Relaxed point defects in Sc2BAs3O12 (P63/m)

Each is one defect in a periodic cell, named by the atoms that it adds and removes. Nearby atoms may have rearranged, and its site needn't be the most stable one. Unless it was free, the lattice is the bulk crystal's, which may come from another functional.

One O vacancy (As18B6O71Sc12), relaxed in r2SCAN:
107
Lattice="8.4252 0 -7.9342 -4.2126 7.2965 -7.9342 8.4252 14.5929 -7.9342" pbc="T T T"
O 12.996 18.755 -20.429
Sc 12.635 17.032 -19.429
O 8.044 17.749 -19.24
O 10.093 19.996 -19.216
O 8.226 13.239 -17.852
As 11.236 14.222 -17.882
B 8.441 14.588 -17.869
O 9.712 15.072 -17.899
O 7.376 15.438 -17.857
O 12.292 15.534 -17.857
As 7.318 17.178 -17.86
As 6.718 12.37 -17.842
O 11.528 18.065 -17.835
O 5.863 12.747 -16.475
O 11.33 13.331 -16.48
O 8.058 17.747 -16.484
Sc 12.641 17.009 -16.265
Sc 12.65 12.193 -15.456
Sc 4.206 12.16 -15.444
O 5.513 15.854 -15.266
O 10.968 16.462 -15.256
O 4.564 18.74 -15.26
O 8.746 11.423 -15.188
O 13.959 15.864 -15.242
As 6.056 9.565 -14.178
O 5.303 6.454 -13.904
B 4.259 7.35 -13.894
O 4.486 8.671 -13.949
O 5.301 11.125 -13.942
O 13.74 11.118 -13.88
O 2.732 11.723 -13.881
O 11.177 11.754 -13.888
O 4.544 13.66 -13.878
O 13.026 13.651 -13.873
O 9.48 13.758 -13.886
O 7.142 14.094 -13.881
B 8.405 14.598 -13.885
As 5.621 14.947 -13.88
O 8.608 15.946 -13.891
As 10.108 16.826 -13.886
O 6.953 19.008 -13.882
As 5.294 19.314 -13.883
O 2.982 6.833 -13.828
As 9.52 12.022 -13.831
O 6.827 9.286 -12.67
O 9.76 8.54 -12.455
O 1.286 8.563 -12.477
O 5.518 15.864 -12.5
O 2.54 16.487 -12.504
O 8.847 11.49 -12.421
Sc 4.275 12.097 -12.349
Sc 12.647 12.166 -12.3
Sc -0.027 9.734 -11.512
Sc 8.353 9.716 -11.525
O 10.103 5.371 -11.313
O 7.118 6.011 -11.273
O 3.884 10.414 -11.283
O 5.915 12.707 -11.321
O 2.954 13.294 -11.312
O 11.353 13.372 -11.283
As 7.331 2.579 -9.919
O 5.674 2.865 -9.905
As 2.511 5.046 -9.897
O 4.002 5.945 -9.898
As 6.984 6.941 -9.903
As -1.42 6.964 -9.892
B 4.2 7.291 -9.906
O 5.464 7.795 -9.939
O 3.132 8.143 -9.87
O 8.047 8.244 -9.923
O -0.38 8.291 -9.871
As 3.16 9.882 -9.9
O 9.876 10.148 -9.911
O 1.488 10.184 -9.91
O -1.115 10.784 -9.859
O 7.308 10.774 -9.915
As 6.739 12.356 -9.926
O 8.239 13.243 -9.9
B 8.426 14.591 -9.887
O 7.354 15.431 -9.898
O 8.094 3.156 -8.564
O 5.879 12.717 -8.552
O 1.659 5.406 -8.519
O 7.085 6.049 -8.51
O -1.294 6.075 -8.498
O 3.839 10.444 -8.498
Sc 0.127 9.81 -8.407
Sc 8.426 9.729 -8.346
Sc -0.009 4.846 -7.515
O 4.551 4.142 -7.318
O 1.136 8.55 -7.271
O 6.743 9.188 -7.338
O 1.104 3.81 -5.951
O 2.921 6.816 -6.009
B 4.194 7.308 -5.963
As 5.904 9.541 -5.952
As 5.673 0.359 -5.927
As 5.291 4.711 -5.944
O 0.337 6.327 -5.913
O 5.253 6.451 -5.939
As 1.391 7.632 -5.901
O 4.403 8.653 -5.95
O 2.518 1.887 -4.555
O 4.557 4.153 -4.558
Sc -0.023 4.84 -4.362
O -0.378 3.107 -3.386
O 1.268 0.511 -1.925
